Relaxed structures: P21/m Zn3Mo2O9(001) on Fm-3m SrCl2(110)

2 cells of Zn3Mo2O9(001) on 3 of SrCl2(110), with [010] along [001]; the film is strained by −1.8% and −4.4% in the plane and +3.1% along its normal. The learned potential PET-MAD placed the film on the substrate, for up to three pairs of terminations. DFT then relaxed up to 6 Å on each side of the interface, with the rest of the substrate held and the rest of the film rigid, and the same atoms of each slab alone.

The interface (48 Cl, 24 Mo, 108 O, 24 Sr and 36 Zn atoms), relaxed in r2SCAN+rVV10:
240
Lattice="0 6.9622 0 -14.769 0 0 0 0 56" pbc="T T F"
Cl -9.848 1.791 7.445
Cl -4.925 1.791 7.445
Cl -0.002 1.791 7.445
Cl -9.848 5.178 7.45
Cl -4.925 5.178 7.45
Cl -0.003 5.178 7.45
Sr -12.312 3.483 7.759
Sr -7.389 3.483 7.759
Sr -2.466 3.483 7.759
Sr -9.845 0.003 9.869
Sr -4.922 0.003 9.869
Sr 0.001 0.003 9.869
Cl -12.307 1.719 10.023
Cl -7.384 1.719 10.023
Cl -2.461 1.719 10.023
Cl -12.306 5.247 10.026
Cl -7.383 5.247 10.026
Cl -2.46 5.247 10.026
Cl -9.846 1.74 12.449
Cl -4.923 1.74 12.449
Cl 0 1.74 12.449
Sr -12.307 3.481 12.449
Sr -7.384 3.481 12.449
Sr -2.461 3.481 12.449
Cl -9.846 5.222 12.449
Cl -4.923 5.222 12.449
Cl 0 5.222 12.449
Sr -9.846 0 14.911
Sr -4.923 0 14.911
Sr 0 0 14.911
Cl -12.307 1.74 14.911
Cl -7.384 1.74 14.911
Cl -2.461 1.74 14.911
Cl -12.307 5.222 14.911
Cl -7.384 5.222 14.911
Cl -2.461 5.222 14.911
Cl -9.846 1.74 17.372
Cl -4.923 1.74 17.372
Cl 0 1.74 17.372
Sr -12.307 3.481 17.372
Sr -7.384 3.481 17.372
Sr -2.461 3.481 17.372
Cl -9.846 5.222 17.372
Cl -4.923 5.222 17.372
Cl 0 5.222 17.372
Sr -9.846 0 19.834
Sr -4.923 0 19.834
Sr 0 0 19.834
Cl -12.307 1.74 19.834
Cl -7.384 1.74 19.834
Cl -2.461 1.74 19.834
Cl -12.307 5.222 19.834
Cl -7.384 5.222 19.834
Cl -2.461 5.222 19.834
Cl -4.907 5.196 22.237
Cl -0.051 1.707 22.308
Cl -9.844 1.764 22.284
Cl -4.878 1.757 22.252
Sr -12.325 3.468 22.298
Sr -2.453 3.484 22.295
Cl -9.824 5.184 22.281
Cl -0.023 5.204 22.277
Sr -7.36 3.476 22.408
Sr -4.914 6.949 24.549
Sr -9.606 6.956 24.603
Cl -12.425 1.643 24.68
Cl -12.374 5.289 24.657
Sr -0.117 6.894 24.703
Cl -7.285 1.729 24.811
Cl -2.434 1.794 24.842
Cl -2.467 5.144 24.771
Cl -7.269 5.214 24.868
O -10.651 0 26.823
O -3.729 6.911 26.905
Zn -11.519 1.705 26.98
Zn -3.831 1.833 26.969
O -4.802 3.384 27.011
Zn -11.401 5.22 26.981
O -12.011 3.492 27.15
Zn -4.145 5.096 27.085
O -0.49 6.708 27.888
O -7.716 0.228 28.05
O -2.307 2.006 28.371
O -9.678 4.877 28.37
Zn -2.415 6.893 28.44
O -13.042 1.404 28.495
O -2.688 4.846 28.545
Zn -9.596 6.949 28.484
O -10.059 2.016 28.567
Zn -5.632 3.343 28.749
O -5.559 5.434 28.691
O -12.675 5.625 28.677
Zn -12.954 3.49 28.758
O -5.184 1.306 28.928
O -0.098 3.781 28.942
Mo -13.863 6.886 28.997
O -7.503 3.115 29.096
Mo -6.351 6.96 29.136
Mo -1.79 3.484 29.237
Mo -9.214 3.409 29.26
O -9.854 6.898 30.419
O -2.45 6.926 30.413
O -12.503 3.402 30.622
O -5.068 3.478 30.64
O -14.279 6.94 30.706
O -6.928 6.878 30.8
O -2.031 3.374 30.961
O -9.57 3.553 30.969
Mo -10.062 6.927 32.158
Mo -2.677 6.927 32.158
Mo -12.968 3.438 32.311
Mo -5.584 3.438 32.311
O -11.771 6.894 32.504
O -4.386 6.894 32.504
Zn -13.685 6.919 32.654
Zn -6.301 6.919 32.654
O -13.924 2.012 32.765
O -6.539 2.012 32.765
O -13.933 4.846 32.759
O -6.548 4.846 32.759
O -9.331 1.391 32.927
O -1.946 1.391 32.927
Zn -9.627 3.449 32.899
Zn -2.243 3.449 32.899
O -9.343 5.519 32.947
O -1.959 5.519 32.947
O -11.526 3.484 33.306
O -4.141 3.484 33.306
O -14.465 6.924 34.446
O -7.081 6.924 34.446
Zn -7.832 1.708 34.502
Zn -0.448 1.708 34.502
Zn -7.832 5.186 34.506
Zn -0.448 5.186 34.506
O -8.591 3.449 34.561
O -1.206 3.449 34.561
O -11.527 6.894 35.703
O -4.143 6.894 35.703
O -13.726 2.021 36.079
O -6.341 2.021 36.079
O -13.708 4.856 36.061
O -6.323 4.856 36.061
Zn -13.425 6.923 36.108
Zn -6.041 6.923 36.108
O -9.13 1.396 36.244
O -1.746 1.396 36.244
O -9.117 5.523 36.25
O -1.733 5.523 36.25
Zn -9.369 3.451 36.356
Zn -1.984 3.451 36.356
O -11.282 3.47 36.507
O -3.898 3.47 36.507
Mo -10.083 6.932 36.697
Mo -2.699 6.932 36.697
Mo -12.991 3.445 36.85
Mo -5.607 3.445 36.85
O -13.525 6.926 38.057
O -6.141 6.926 38.057
O -8.833 3.442 38.245
O -1.448 3.442 38.245
O -10.493 6.927 38.41
O -3.108 6.927 38.41
O -13.192 3.448 38.597
O -5.807 3.448 38.597
Mo -13.722 6.927 39.805
Mo -6.338 6.927 39.805
Mo -9.244 3.438 39.958
Mo -1.86 3.438 39.958
O -8.046 6.894 40.15
O -0.662 6.894 40.15
Zn -9.961 6.919 40.3
Zn -2.577 6.919 40.3
O -10.2 2.012 40.411
O -2.815 2.012 40.411
O -10.209 4.846 40.406
O -2.825 4.846 40.406
Zn -13.287 3.449 40.545
Zn -5.903 3.449 40.545
O -12.991 1.391 40.574
O -5.606 1.391 40.574
O -13.004 5.519 40.594
O -5.619 5.519 40.594
O -7.802 3.484 40.953
O -0.417 3.484 40.953
Zn -11.493 1.708 42.149
Zn -4.108 1.708 42.149
O -10.741 6.924 42.093
O -3.356 6.924 42.093
O -12.251 3.449 42.207
O -4.867 3.449 42.207
Zn -11.493 5.186 42.153
Zn -4.108 5.186 42.153
O -7.803 6.894 43.349
O -0.419 6.894 43.349
O -9.962 2.009 43.648
O -2.577 2.009 43.648
O -9.967 4.872 43.657
O -2.582 4.872 43.657
Zn -9.716 6.922 43.784
Zn -2.331 6.922 43.784
O -12.762 1.378 43.915
O -5.378 1.378 43.915
O -7.487 3.445 43.956
O -0.102 3.445 43.956
O -12.741 5.506 43.952
O -5.357 5.506 43.952
Zn -12.947 3.443 44.063
Zn -5.562 3.443 44.063
Mo -9.182 3.44 44.344
Mo -1.798 3.44 44.344
Mo -13.735 6.921 44.33
Mo -6.351 6.921 44.33
O -9.88 6.926 45.744
O -2.496 6.926 45.744
O -12.58 3.421 45.991
O -5.196 3.421 45.991
O -14.203 6.943 46.027
O -6.819 6.943 46.027
O -9.335 3.436 46.081
O -1.95 3.436 46.081
Mo -9.914 6.927 47.507
Mo -2.53 6.927 47.507
Mo -12.887 3.437 47.727
Mo -5.503 3.437 47.727
Zn -13.522 6.923 47.833
Zn -6.137 6.923 47.833
Zn -9.494 3.447 47.984
Zn -2.109 3.447 47.984
O -11.604 6.927 47.989
O -4.22 6.927 47.989
O -9.184 1.457 48.149
O -1.799 1.457 48.149
O -9.182 5.433 48.148
O -1.797 5.433 48.148
O -13.741 1.94 48.185
O -6.357 1.94 48.185
O -13.744 4.941 48.159
O -6.36 4.941 48.159
O -11.334 3.449 48.554
O -3.949 3.449 48.554

The strained slab of P21/m Zn3Mo2O9(001) alone (24 Mo, 108 O and 36 Zn atoms), relaxed in r2SCAN+rVV10:
168
Lattice="0 6.9622 0 -14.769 0 0 0 0 35.84" pbc="T T F"
O -10.938 6.949 7.065
O -3.555 6.891 7.064
Zn -11.585 1.716 7.226
Zn -4.119 1.684 7.227
O -4.8 3.402 7.159
O -12.182 3.472 7.158
Zn -11.502 5.191 7.226
Zn -4.203 5.161 7.225
O -7.892 0.162 8.301
O -0.507 6.716 8.3
O -2.498 2.006 8.618
O -9.873 4.87 8.602
Zn -9.8 6.947 8.662
Zn -2.416 6.892 8.661
O -13.014 1.405 8.806
O -10.153 2.041 8.772
O -2.765 4.837 8.758
O -5.632 5.467 8.8
Zn -5.654 3.406 8.924
Zn -13.038 3.467 8.922
O -5.354 1.332 8.965
O -12.738 5.539 8.96
O -7.573 3.213 9.08
O -0.189 3.657 9.065
Mo -13.85 6.88 9.301
Mo -6.466 6.953 9.302
Mo -9.268 3.423 9.44
Mo -1.882 3.459 9.438
O -9.859 6.903 10.627
O -2.473 6.923 10.627
O -12.523 3.405 10.823
O -5.136 3.459 10.824
O -14.298 6.934 10.998
O -6.915 6.889 10.998
O -2.068 3.384 11.176
O -9.462 3.527 11.176
Mo -10.062 6.924 12.37
Mo -2.678 6.924 12.37
Mo -12.969 3.435 12.523
Mo -5.585 3.435 12.523
O -11.771 6.89 12.716
O -4.387 6.89 12.716
Zn -13.686 6.916 12.866
Zn -6.301 6.916 12.866
O -13.924 2.008 12.977
O -6.54 2.008 12.977
O -13.934 4.842 12.971
O -6.549 4.842 12.971
O -9.331 1.388 13.139
O -1.947 1.388 13.139
Zn -9.628 3.446 13.111
Zn -2.243 3.446 13.111
O -9.344 5.515 13.159
O -1.959 5.515 13.159
O -11.526 3.481 13.518
O -4.142 3.481 13.518
Zn -7.833 1.705 14.714
Zn -0.448 1.705 14.714
Zn -7.833 5.183 14.718
Zn -0.449 5.183 14.718
O -14.466 6.92 14.658
O -7.081 6.92 14.658
O -8.591 3.446 14.773
O -1.207 3.446 14.773
O -11.528 6.891 15.915
O -4.143 6.891 15.915
O -13.726 2.017 16.291
O -6.342 2.017 16.291
O -13.708 4.852 16.273
O -6.324 4.852 16.273
Zn -13.426 6.92 16.32
Zn -6.041 6.92 16.32
O -9.131 1.393 16.456
O -1.747 1.393 16.456
O -9.118 5.52 16.462
O -1.734 5.52 16.462
Zn -9.369 3.448 16.568
Zn -1.985 3.448 16.568
O -11.283 3.467 16.718
O -3.898 3.467 16.718
Mo -10.084 6.929 16.909
Mo -2.699 6.929 16.909
Mo -12.992 3.441 17.062
Mo -5.607 3.441 17.062
O -13.526 6.923 18.269
O -6.141 6.923 18.269
O -8.833 3.438 18.457
O -1.449 3.438 18.457
O -10.493 6.924 18.622
O -3.109 6.924 18.622
O -13.192 3.445 18.81
O -5.808 3.445 18.81
Mo -13.723 6.924 20.017
Mo -6.338 6.924 20.017
Mo -9.245 3.435 20.169
Mo -1.861 3.435 20.169
O -8.047 6.89 20.362
O -0.663 6.89 20.362
Zn -9.962 6.916 20.512
Zn -2.577 6.916 20.512
O -10.2 2.008 20.623
O -2.816 2.008 20.623
O -10.21 4.842 20.618
O -2.825 4.842 20.618
O -12.992 1.388 20.785
O -5.607 1.388 20.785
Zn -13.288 3.446 20.757
Zn -5.904 3.446 20.757
O -13.004 5.515 20.806
O -5.62 5.515 20.806
O -7.802 3.481 21.165
O -0.418 3.481 21.165
O -10.742 6.92 22.305
O -3.357 6.92 22.305
Zn -11.493 1.705 22.361
Zn -4.109 1.705 22.361
O -12.252 3.446 22.419
O -4.867 3.446 22.419
Zn -11.493 5.183 22.365
Zn -4.109 5.183 22.365
O -7.804 6.891 23.561
O -0.419 6.891 23.561
O -9.963 2.005 23.86
O -2.578 2.005 23.86
O -9.967 4.868 23.869
O -2.583 4.868 23.869
Zn -9.716 6.919 23.996
Zn -2.332 6.919 23.996
O -12.763 1.375 24.127
O -5.378 1.375 24.127
O -7.487 3.441 24.168
O -0.103 3.441 24.168
O -12.742 5.503 24.164
O -5.357 5.503 24.164
Zn -12.947 3.44 24.275
Zn -5.563 3.44 24.275
Mo -13.736 6.917 24.542
Mo -6.351 6.917 24.542
Mo -9.183 3.436 24.556
Mo -1.798 3.436 24.556
O -9.881 6.923 25.956
O -2.496 6.923 25.956
O -12.581 3.418 26.203
O -5.196 3.418 26.203
O -14.204 6.94 26.239
O -6.819 6.94 26.239
O -9.336 3.433 26.293
O -1.951 3.433 26.293
Mo -9.915 6.923 27.719
Mo -2.53 6.923 27.719
Mo -12.888 3.434 27.939
Mo -5.504 3.434 27.939
Zn -13.522 6.92 28.045
Zn -6.138 6.92 28.045
Zn -9.494 3.444 28.196
Zn -2.11 3.444 28.196
O -11.605 6.924 28.201
O -4.22 6.924 28.201
O -9.184 1.454 28.361
O -1.8 1.454 28.361
O -13.742 1.937 28.397
O -6.357 1.937 28.397
O -13.745 4.937 28.371
O -6.36 4.937 28.371
O -9.182 5.43 28.36
O -1.798 5.43 28.36
O -11.335 3.446 28.766
O -3.95 3.446 28.766
